Relaxed structures: C2/c BiO2(100) on Cmcm Ta3N5(110)

2 cells of BiO2(100) on 1 of Ta3N5(110), with [001] along [1-10]; the film is strained by −0.6% and −1.6% in the plane and +1.1% along its normal. The learned potential PET-MAD placed the film on the substrate, for up to three pairs of terminations. DFT then relaxed up to 6 Å on each side of the interface, with the rest of the substrate held and the rest of the film rigid, and the same atoms of each slab alone.

The interface (32 Bi, 70 N, 64 O and 42 Ta atoms), relaxed in r2SCAN+rVV10:
208
Lattice="5.4743 0 0 0 10.272 0 0 0 64" pbc="T T F"
N 0.017 5.902 7.71
N 0.022 9.509 7.712
N 0.725 2.568 8.014
Ta 0.86 7.705 8.246
Ta 1.366 0.642 8.431
Ta 1.364 4.5 8.431
N 2.427 9.009 8.549
N 2.422 6.398 8.553
N 3.302 1.212 8.913
N 3.303 3.927 8.908
Ta 4.069 5.758 9.189
Ta 4.071 9.65 9.191
Ta 4.644 2.568 9.466
N 5.16 7.705 9.738
N 0.367 0.751 10
N 0.366 4.384 9.999
N 3.914 5.898 11.304
N 3.913 9.512 11.304
N 4.569 2.568 11.56
Ta 4.955 7.702 11.764
Ta 0.092 0.607 11.991
Ta 0.092 4.526 11.992
N 0.919 6.36 12.345
N 0.922 9.046 12.345
N 1.83 1.224 12.612
N 1.83 3.912 12.612
Ta 2.659 5.753 12.925
Ta 2.659 9.655 12.925
Ta 3.265 2.568 13.155
N 3.649 7.704 13.3
N 4.333 0.757 13.559
N 4.333 4.379 13.559
N 2.53 5.893 14.947
N 2.53 9.515 14.947
N 3.214 2.568 15.206
Ta 3.597 7.704 15.351
Ta 4.203 0.617 15.581
Ta 4.203 4.519 15.581
N 5.033 6.36 15.894
N 5.033 9.048 15.894
N 0.459 1.224 16.235
N 0.459 3.912 16.235
Ta 1.289 5.753 16.549
Ta 1.289 9.655 16.549
Ta 1.895 2.568 16.778
N 2.278 7.704 16.923
N 2.962 0.757 17.182
N 2.962 4.379 17.182
N 1.159 5.893 18.571
N 1.159 9.515 18.571
N 1.843 2.568 18.829
Ta 2.226 7.704 18.975
Ta 2.832 0.617 19.204
Ta 2.832 4.519 19.204
N 3.662 6.36 19.518
N 3.662 9.048 19.518
N 4.563 1.224 19.858
N 4.563 3.912 19.858
Ta 5.392 5.753 20.172
Ta 5.392 9.655 20.172
Ta 0.524 2.568 20.401
N 0.907 7.704 20.547
N 1.591 0.757 20.805
N 1.591 4.379 20.805
N 5.263 5.893 22.194
N 5.263 9.515 22.194
N 0.472 2.568 22.453
Ta 0.856 7.704 22.598
Ta 1.462 0.617 22.827
Ta 1.462 4.519 22.827
N 2.291 6.36 23.141
N 2.291 9.048 23.141
N 3.192 1.224 23.482
N 3.192 3.912 23.482
Ta 4.021 5.753 23.796
Ta 4.021 9.655 23.796
Ta 4.627 2.568 24.025
N 5.011 7.704 24.17
N 0.221 0.757 24.429
N 0.221 4.379 24.429
N 3.892 5.893 25.818
N 3.892 9.515 25.818
N 4.576 2.568 26.076
Ta 4.959 7.704 26.221
Ta 0.091 0.617 26.451
Ta 0.091 4.519 26.451
N 0.915 6.358 26.771
N 0.912 9.046 26.789
N 1.829 1.211 27.066
N 1.819 3.916 27.072
Ta 2.655 5.774 27.451
Ta 2.65 9.629 27.47
Ta 3.228 2.571 27.562
N 3.624 7.705 27.804
N 4.307 4.381 28.034
N 4.336 0.754 28.053
N 2.505 5.877 29.45
N 2.491 9.532 29.478
N 3.125 2.55 29.577
Ta 3.481 7.718 29.907
Ta 4.213 0.559 30.063
Ta 4.166 4.533 30.063
N 4.977 9.026 30.501
N 0.446 3.881 30.554
N 4.915 6.336 30.61
N 0.355 1.239 30.871
Ta 1.945 2.611 31.051
Ta 1.264 5.756 31.191
Ta 1.259 9.548 31.34
N 2.092 7.676 31.364
N 2.871 0.816 31.678
N 2.887 4.262 31.659
O 0.836 5.591 33.03
O 0.738 9.755 33.127
Bi 4.33 0.713 33.436
Bi 4.162 5.998 33.4
O 3.582 9.159 34.183
O 4.068 4.07 34.268
O 5.428 7.102 35.099
O 2.996 1.462 35.233
O 0.181 2.057 35.188
O 2.914 6.594 35.298
Bi 3.945 8.282 36.008
Bi 1.304 0.59 36.113
Bi 4.008 3.167 36.078
Bi 1.204 5.649 36.065
O 5.092 9.861 36.816
O 2.267 3.944 36.892
O 2.277 9.178 36.892
O 5.043 4.705 37.091
O 1.736 1.377 37.943
O 4.508 2.213 37.875
O 1.71 6.54 37.881
O 4.454 7.455 37.891
Bi 3.594 0.638 39.025
Bi 0.835 3.05 39.016
Bi 3.594 5.775 39.025
Bi 0.835 8.186 39.016
O 5.442 1.395 40.129
O 2.704 2.292 40.13
O 5.442 6.531 40.129
O 2.704 7.428 40.13
O 4.869 4.054 41.125
O 2.134 4.779 41.131
O 4.869 9.191 41.125
O 2.134 9.915 41.131
Bi 0.446 0.56 41.982
Bi 3.183 3.129 41.983
Bi 0.446 5.696 41.982
Bi 3.183 8.265 41.983
O 4.236 1.483 42.836
O 1.5 2.201 42.839
O 4.236 6.619 42.836
O 1.5 7.337 42.839
O 3.663 3.968 43.834
O 0.931 4.854 43.832
O 3.663 9.104 43.834
O 0.931 9.99 43.832
Bi 2.766 0.482 44.94
Bi 0.051 3.207 44.949
Bi 2.766 5.618 44.94
Bi 0.051 8.343 44.949
O 1.899 3.963 46.054
O 4.635 4.86 46.054
O 1.899 9.099 46.054
O 4.635 9.996 46.054
O 1.325 1.486 47.049
O 1.325 6.623 47.049
O 4.066 2.211 47.055
O 4.066 7.347 47.055
Bi 5.114 0.561 47.907
Bi 2.377 3.128 47.907
Bi 5.114 5.697 47.907
Bi 2.377 8.264 47.907
O 0.693 4.051 48.761
O 3.431 4.769 48.764
O 0.693 9.187 48.761
O 3.431 9.905 48.764
O 0.12 1.4 49.758
O 2.862 2.286 49.756
O 0.12 6.536 49.758
O 2.862 7.422 49.756
Bi 1.982 0.638 50.873
Bi 4.697 3.05 50.864
Bi 1.982 5.775 50.873
Bi 4.697 8.186 50.864
O 3.848 1.374 51.97
O 1.108 2.309 52.006
O 3.848 6.51 51.97
O 1.108 7.445 52.006
O 3.263 4.051 52.901
O 3.263 9.187 52.901
O 0.591 4.833 52.965
O 0.591 9.969 52.965
Bi 4.333 0.497 53.799
Bi 1.575 3.178 53.828
Bi 4.333 5.633 53.799
Bi 1.575 8.314 53.828
O 5.261 2.29 54.539
O 5.261 7.426 54.539
O 2.756 1.593 54.681
O 2.756 6.729 54.681
O 2.06 3.891 55.688
O 4.705 4.827 55.654
O 2.06 9.027 55.688
O 4.705 9.963 55.654
Bi 3.896 2.957 56.188
Bi 3.896 8.093 56.188

The strained slab of C2/c BiO2(100) alone (32 Bi and 64 O atoms), relaxed in r2SCAN+rVV10:
96
Lattice="5.4743 0 0 0 10.272 0 0 0 35.84" pbc="T T F"
Bi 4.429 0.771 6.7
Bi 4.429 5.907 6.7
O 3.603 4.06 7.239
O 0.789 4.973 7.188
O 3.603 9.195 7.238
O 0.789 10.109 7.188
O 0.077 2.127 8.193
O 0.077 7.263 8.193
O 3.043 1.466 8.317
O 3.043 6.601 8.317
Bi 1.28 0.549 9.037
Bi 1.28 5.685 9.037
Bi 3.983 3.236 9.075
Bi 3.984 8.371 9.075
O 2.27 4.049 9.922
O 2.27 9.185 9.922
O 5.064 4.814 9.957
O 5.064 9.95 9.957
O 1.735 1.436 10.859
O 4.465 2.354 10.903
O 1.735 6.572 10.859
O 4.465 7.49 10.903
Bi 3.609 0.681 11.999
Bi 0.85 3.093 11.99
Bi 3.609 5.818 11.999
Bi 0.85 8.229 11.99
O 5.457 1.438 13.104
O 2.719 2.335 13.104
O 5.457 6.574 13.104
O 2.719 7.471 13.104
O 4.883 4.098 14.1
O 2.149 4.822 14.105
O 4.883 9.233 14.1
O 2.149 9.958 14.105
Bi 0.461 0.603 14.957
Bi 3.198 3.172 14.957
Bi 0.461 5.739 14.957
Bi 3.198 8.308 14.957
O 4.251 1.526 15.811
O 1.514 2.244 15.814
O 4.251 6.662 15.811
O 1.514 7.38 15.814
O 3.678 4.011 16.808
O 0.946 4.897 16.806
O 3.678 9.147 16.808
O 0.946 10.033 16.806
Bi 2.781 0.525 17.915
Bi 0.066 3.25 17.924
Bi 2.781 5.661 17.915
Bi 0.066 8.386 17.924
O 1.913 4.006 19.028
O 4.65 4.903 19.029
O 1.913 9.142 19.028
O 4.65 10.039 19.029
O 1.34 1.53 20.024
O 4.08 2.254 20.03
O 1.34 6.665 20.024
O 4.08 7.39 20.03
Bi 5.129 0.604 20.881
Bi 2.392 3.171 20.881
Bi 5.129 5.74 20.881
Bi 2.392 8.307 20.881
O 0.708 4.094 21.735
O 3.446 4.812 21.738
O 0.708 9.23 21.735
O 3.446 9.948 21.738
O 0.134 1.443 22.733
O 2.877 2.329 22.73
O 0.134 6.579 22.733
O 2.877 7.465 22.73
Bi 1.997 0.681 23.848
Bi 4.712 3.093 23.839
Bi 1.997 5.818 23.848
Bi 4.712 8.229 23.839
O 3.863 1.417 24.945
O 3.863 6.553 24.945
O 1.123 2.352 24.98
O 1.123 7.488 24.98
O 3.278 4.094 25.875
O 0.606 4.876 25.94
O 3.278 9.23 25.875
O 0.606 10.012 25.94
Bi 4.348 0.54 26.774
Bi 1.59 3.221 26.803
Bi 4.348 5.676 26.774
Bi 1.59 8.357 26.803
O 5.276 2.333 27.514
O 5.276 7.469 27.514
O 2.771 1.636 27.656
O 2.771 6.772 27.656
O 4.72 4.87 28.629
O 4.72 10.006 28.629
O 2.075 3.934 28.663
O 2.075 9.07 28.663
Bi 3.911 3 29.163
Bi 3.911 8.136 29.163
